Relaxed surfaces of Li2PbO3 (C2/c)

Miller indices refer to the conventional cell with roughly a = 5.4 Å, b = 9.3 Å, c = 5.5 Å, beta = 110.3°. A slab's termination, or an adsorbate's site, needn't be the most stable one. Unless it was free, the lattice is the bulk crystal's, which may come from another functional.

A (10-1) slab (20 Li, 30 O and 10 Pb atoms), relaxed in r2SCAN+rVV10:
60
Lattice="6.1727 0 0 0 9.2575 0 0 0 23.3796" pbc="T T F"
O 4.206 2.13 7.024
O 1.12 2.499 7.024
Pb 2.326 0.858 7.215
Pb 5.413 3.77 7.215
O 0.589 5.307 7.199
O 3.676 8.579 7.199
Li 5.236 0.48 7.292
Li 2.149 4.149 7.292
O 3.768 5.323 7.315
Li 5.532 6.881 7.293
Li 2.446 7.005 7.293
O 0.682 8.563 7.315
O 2.244 0.81 9.393
O 5.33 3.818 9.393
Li 0.727 5.366 9.359
O 2.251 6.915 9.409
O 5.337 6.971 9.409
Li 3.813 8.52 9.359
O 5.337 0.738 9.541
O 2.25 3.89 9.541
Pb 3.838 5.44 9.464
Pb 0.751 8.446 9.464
Li 3.849 2.246 9.571
Li 0.763 2.382 9.571
O 3.788 5.383 11.612
O 0.702 8.503 11.612
Li 2.229 0.763 11.69
Pb 5.316 0.804 11.69
O 0.686 2.314 11.69
O 3.772 2.314 11.69
Pb 2.229 3.825 11.69
Li 5.316 3.865 11.69
Li 5.316 6.888 11.69
Li 2.229 6.998 11.69
O 0.67 5.383 11.768
O 3.756 8.503 11.768
O 5.294 0.738 13.839
Li 0.609 2.246 13.809
Li 3.695 2.382 13.809
O 2.208 3.89 13.839
Pb 0.621 5.44 13.916
Pb 3.707 8.446 13.916
O 2.214 0.81 13.986
O 5.301 3.818 13.986
Li 3.732 5.366 14.02
O 2.207 6.915 13.971
O 5.294 6.971 13.971
Li 0.645 8.52 14.02
Li 5.395 0.48 16.088
Li 2.309 4.149 16.088
O 0.69 5.323 16.065
Li 5.099 6.881 16.086
Li 2.013 7.005 16.086
O 3.777 8.563 16.065
Pb 2.132 0.858 16.165
Pb 5.219 3.77 16.165
O 3.869 5.307 16.181
O 0.783 8.579 16.181
O 0.252 2.13 16.356
O 3.338 2.499 16.356

A (131) slab (20 Li, 30 O and 10 Pb atoms), relaxed in r2SCAN+rVV10:
60
Lattice="6.9328 0 0 2.9125 8.3516 0 0 0 23.237" pbc="T T F"
O 6.929 3.155 6.978
O 1.422 0.677 7.226
O 4.186 2.145 7.2
Pb 2.134 2.678 7.241
O 2.629 4.739 7.245
Pb 6.158 1.235 7.303
Li 5.128 4.183 7.272
Li 7.732 5.813 7.254
O 5.685 6.187 7.292
Li 3.692 6.928 7.304
O 8.445 7.664 7.269
Li 6.329 8.125 7.353
O 6.282 1.422 9.44
O 2.118 2.774 9.41
Pb 5.678 6.209 9.372
O 3.545 6.855 9.4
Li 8.495 7.587 9.42
Li 1.439 0.718 9.475
Li 4.204 2.118 9.485
O 4.887 4.16 9.461
Pb 2.797 4.837 9.471
O 7.709 5.494 9.485
O 6.326 8.307 9.469
Li 6.958 3.442 9.62
O 1.39 0.673 11.618
Pb 6.291 1.348 11.59
O 4.187 2.014 11.614
Li 2.165 2.763 11.619
Li 4.914 4.154 11.616
O 2.846 4.849 11.618
Li 7.712 5.544 11.621
O 5.673 6.289 11.563
Li 3.528 6.936 11.618
O 8.439 7.685 11.623
Pb 6.335 8.35 11.647
O 6.953 3.409 11.674
Li 5.668 6.256 13.617
Li 1.341 0.629 13.762
O 6.3 1.392 13.768
Li 4.131 2.112 13.817
O 2.148 2.843 13.837
O 4.917 4.205 13.752
Pb 2.896 4.862 13.766
O 7.738 5.538 13.776
O 3.574 6.925 13.827
Li 8.422 7.58 13.752
O 6.344 8.276 13.797
Pb 6.948 3.49 13.865
Pb 3.555 0.112 15.934
Li 6.297 1.574 15.884
Li 2.001 2.771 15.933
O 6.941 3.511 15.945
O 1.359 0.67 16.011
O 4.18 2.035 15.968
Li 4.894 3.886 15.983
O 3.064 4.959 15.992
Li 7.498 5.516 15.965
Pb 3.559 7.02 15.996
O 8.44 7.554 16.037
O 5.697 6.544 16.259

A (110) slab (12 Li, 18 O and 6 Pb atoms), relaxed in r2SCAN+rVV10 with the first 12 atoms held:
36
Lattice="5.347 0 0 -0.9381 5.3503 0 0 0 27.2504" pbc="T T F"
O 0.396 5.064 11.626
Li 3.163 0.996 11.925
O 4.929 2.164 12.333
Pb 1.355 3.436 12.663
O 3.075 4.648 13.059
Pb 0.387 0.509 13.455
O 2.16 1.781 13.784
Li 3.926 2.949 14.193
O 0.408 4.232 14.491
Li 3.094 0.046 14.91
O 4.885 1.27 15.267
Li 1.328 2.494 15.624
O 4.213 1.246 7.264
Li 0.481 2.341 7.811
O 2.17 3.597 8.012
Pb 3.913 4.907 8.243
O 1.236 0.776 8.799
Pb 3.014 1.93 8.995
O -0.526 3.303 9.227
Li 1.198 4.431 9.74
O 3.97 0.332 10.078
Li 0.448 1.291 10.573
O 2.269 2.687 10.885
Li 3.965 3.856 11.239
O 3.081 3.716 16.096
Li -0.437 4.896 16.24
O 2.266 0.762 16.696
Pb 4.007 2.031 17.066
O 0.447 3.156 17.465
Pb 2.104 4.434 17.969
O 4.781 0.431 18.307
Li 1.184 1.336 18.344
O 3.268 2.892 18.946
Li -0.497 4.278 19.109
O 1.077 5.343 19.525
Li 3.374 1.227 19.826

A (10-1) slab (32 Li, 48 O and 16 Pb atoms), relaxed in r2SCAN+rVV10 with the first 28 atoms held:
96
Lattice="6.1727 0 0 0 9.2575 0 0 0 30.0125" pbc="T T F"
O 0.68 5.37 11.748
O 3.766 8.516 11.748
O 5.288 0.741 13.843
O 2.201 3.888 13.843
Li 0.652 2.252 13.901
Li 3.738 2.377 13.901
Li 3.738 5.378 13.901
Pb 0.652 5.459 13.901
O 2.195 6.943 13.901
O 5.281 6.943 13.901
Pb 3.738 8.427 13.901
Li 0.652 8.509 13.901
O 2.189 0.741 13.959
O 5.275 3.888 13.959
Li 5.247 0.749 16.112
Pb 2.161 0.83 16.112
O 0.618 2.314 16.112
O 3.704 2.314 16.112
Pb 5.247 3.799 16.112
Li 2.161 3.88 16.112
O 0.624 5.37 16.054
Li 2.161 6.88 16.112
Li 5.247 7.006 16.112
O 3.71 8.516 16.054
O 3.698 5.37 16.17
O 0.611 8.516 16.17
O 2.133 0.741 18.265
O 5.219 3.888 18.265
O 4.201 2.137 7.043
O 1.115 2.491 7.043
Pb 2.326 0.853 7.225
Pb 5.412 3.775 7.225
O 0.592 5.307 7.207
O 3.679 8.579 7.207
Li 5.238 0.485 7.307
Li 2.151 4.144 7.307
O 3.769 5.328 7.32
Li 5.527 6.881 7.3
Li 2.44 7.005 7.3
O 0.682 8.558 7.32
O 2.243 0.806 9.404
O 5.33 3.823 9.404
Li 0.724 5.365 9.386
O 2.25 6.917 9.42
O 5.336 6.969 9.42
Li 3.81 8.521 9.386
O 5.344 0.746 9.539
O 2.258 3.883 9.539
Pb 3.833 5.441 9.469
Pb 0.746 8.445 9.469
Li 3.857 2.252 9.56
Li 0.771 2.377 9.56
O 3.784 5.379 11.619
O 0.698 8.507 11.619
Li 2.241 0.756 11.667
Pb 5.319 0.82 11.691
O 0.689 2.312 11.691
O 3.776 2.316 11.691
Pb 2.233 3.808 11.691
Li 5.327 3.873 11.667
Li 5.32 6.884 11.684
Li 2.234 7.002 11.684
Li 3.665 2.255 18.328
Li 0.579 2.374 18.328
Li 0.572 5.385 18.346
Pb 3.666 5.449 18.322
O 2.123 6.941 18.321
O 5.21 6.945 18.321
Pb 0.58 8.437 18.322
Li 3.658 8.501 18.346
O 5.201 0.75 18.393
O 2.114 3.878 18.393
Pb 5.153 0.812 20.544
Pb 2.066 3.816 20.544
O 3.641 5.375 20.474
Li 5.128 6.88 20.452
Li 2.042 7.006 20.452
O 0.555 8.512 20.474
Li 2.089 0.736 20.626
O 0.563 2.288 20.593
O 3.649 2.34 20.593
Li 5.175 3.893 20.626
O 0.569 5.434 20.608
O 3.656 8.452 20.608
O 5.217 0.699 22.692
Li 3.459 2.252 22.712
Li 0.372 2.377 22.712
O 2.13 3.93 22.692
Li 3.748 5.114 22.706
Li 0.661 8.772 22.706
O 2.22 0.678 22.806
O 5.307 3.95 22.806
Pb 0.487 5.482 22.788
Pb 3.573 8.404 22.788
O 4.784 6.766 22.969
O 1.698 7.12 22.969
